Relaxed structures: F-43m GaSb(100) on Fm-3m LaP(100)

2 cells of GaSb(100) on 2 of LaP(100), with [001] along [001]; the film is strained by −1.0% and −1.0% in the plane and +1.1% along its normal. The learned potential PET-MAD placed the film on the substrate, for up to three pairs of terminations. DFT then relaxed up to 6 Å on each side of the interface, with the rest of the substrate held and the rest of the film rigid, and the same atoms of each slab alone.

The strained slab of F-43m GaSb(100) alone (16 Ga and 16 Sb atoms), relaxed in r2SCAN+rVV10:
32
Lattice="4.2778 4.2778 0 -4.2778 4.2778 0 0 0 35.84" pbc="T T F"
Ga -2.105 3.372 6.895
Sb 0.388 3.372 7
Sb -0.321 7.651 7.001
Ga 0.029 1.234 8.646
Ga 0.029 5.511 8.645
Sb -2.11 5.505 10.212
Sb 2.167 5.519 10.212
Ga -2.11 3.373 11.747
Ga 2.168 3.373 11.747
Sb 0.029 3.373 13.292
Sb 0.029 7.651 13.292
Ga 0.029 1.234 14.836
Ga 0.029 5.512 14.836
Sb -2.11 5.512 16.381
Sb 2.168 5.512 16.381
Ga -2.11 3.373 17.925
Ga 2.168 3.373 17.925
Sb 0.029 3.373 19.47
Sb 0.029 7.651 19.47
Ga 0.029 1.234 21.014
Ga 0.029 5.512 21.014
Sb -2.11 5.512 22.559
Sb 2.168 5.512 22.559
Ga -2.11 3.373 24.104
Ga 2.168 3.373 24.104
Sb 0.042 3.377 25.638
Sb 0.018 7.657 25.637
Ga 0.029 1.238 27.227
Ga 0.028 5.518 27.223
Sb -2.107 5.17 28.846
Sb 2.166 5.863 28.845
Ga 2.168 3.377 28.956

The interface (16 Ga, 16 La, 16 P and 16 Sb atoms), relaxed in r2SCAN+rVV10:
64
Lattice="4.2778 4.2778 0 -4.2778 4.2778 0 0 0 60.48" pbc="T T F"
P -0.001 0.009 6.59
La -2.137 2.151 6.641
La 2.141 2.151 6.641
P -0.001 4.287 6.59
La 0.003 0.008 9.584
P 2.133 2.144 9.552
La 0.003 4.286 9.584
P 2.133 6.421 9.552
P 0 0 12.564
La -2.139 2.139 12.564
La 2.139 2.139 12.564
P 0 4.278 12.564
La 0 0 15.589
P -2.139 2.139 15.589
P 2.139 2.139 15.589
La 0 4.278 15.589
P 0 0 18.614
La -2.139 2.139 18.614
La 2.139 2.139 18.614
P 0 4.278 18.614
La 0 0 21.639
P -2.139 2.139 21.639
P 2.139 2.139 21.639
La 0 4.278 21.639
La -2.137 6.407 24.561
La -2.137 2.148 24.674
P 0.02 4.28 24.691
P 4.261 4.28 24.692
P -2.135 6.347 27.288
La 0.048 4.241 27.727
La 4.237 4.241 27.731
P -2.135 2.224 27.771
Sb -2.129 5.879 29.689
Ga -2.127 2.151 30.208
Ga 2.153 4.002 30.823
Sb -0.179 3.384 31.907
Sb 0.206 7.661 31.909
Ga 0.068 1.273 33.473
Ga -0.039 5.55 33.474
Sb -2.125 5.517 35.023
Sb 2.153 5.517 35.023
Ga -2.125 3.378 36.567
Ga 2.153 3.378 36.567
Sb 0.014 3.378 38.112
Sb 0.014 7.656 38.112
Ga 0.014 1.239 39.657
Ga 0.014 5.517 39.657
Sb -2.125 5.517 41.201
Sb 2.153 5.517 41.201
Ga -2.125 3.378 42.746
Ga 2.153 3.378 42.746
Sb 0.014 3.378 44.29
Sb 0.014 7.656 44.29
Ga 0.014 1.239 45.835
Ga 0.014 5.517 45.835
Sb -2.125 5.517 47.379
Sb 2.153 5.517 47.379
Ga -2.12 3.401 48.925
Ga 2.156 3.354 48.934
Sb 0.012 3.395 50.495
Sb 0.024 7.668 50.493
Ga -0.56 1.254 51.929
Ga 0.572 5.532 51.946
Sb 2.155 5.434 53.935

The strained slab of F-43m GaSb(100) alone (16 Ga and 16 Sb atoms), relaxed in r2SCAN+rVV10:
32
Lattice="4.2778 4.2778 0 -4.2778 4.2778 0 0 0 40.32" pbc="T T F"
Sb -2.943 5.546 7.684
Ga 2.238 2.881 9.419
Ga -2.039 3.931 9.417
Sb 0.096 3.483 10.876
Sb 0.096 7.609 10.876
Ga 0.001 1.268 12.383
Ga 0.033 5.546 12.49
Sb -2.116 5.549 13.979
Sb 2.162 5.549 13.979
Ga -2.116 3.41 15.524
Ga 2.162 3.41 15.524
Sb 0.023 3.41 17.069
Sb 0.023 7.688 17.069
Ga 0.023 1.272 18.613
Ga 0.023 5.549 18.613
Sb -2.116 5.549 20.158
Sb 2.162 5.549 20.158
Ga -2.116 3.41 21.702
Ga 2.162 3.41 21.702
Sb 0.023 3.41 23.247
Sb 0.023 7.688 23.247
Ga 0.023 1.272 24.791
Ga 0.023 5.549 24.791
Sb -2.116 5.549 26.336
Sb 2.162 5.549 26.336
Ga -2.112 3.434 27.881
Ga 2.164 3.386 27.891
Sb 0.032 7.7 29.449
Sb 0.021 3.428 29.452
Ga -0.551 1.287 30.886
Ga 0.581 5.564 30.903
Sb 2.164 5.467 32.892
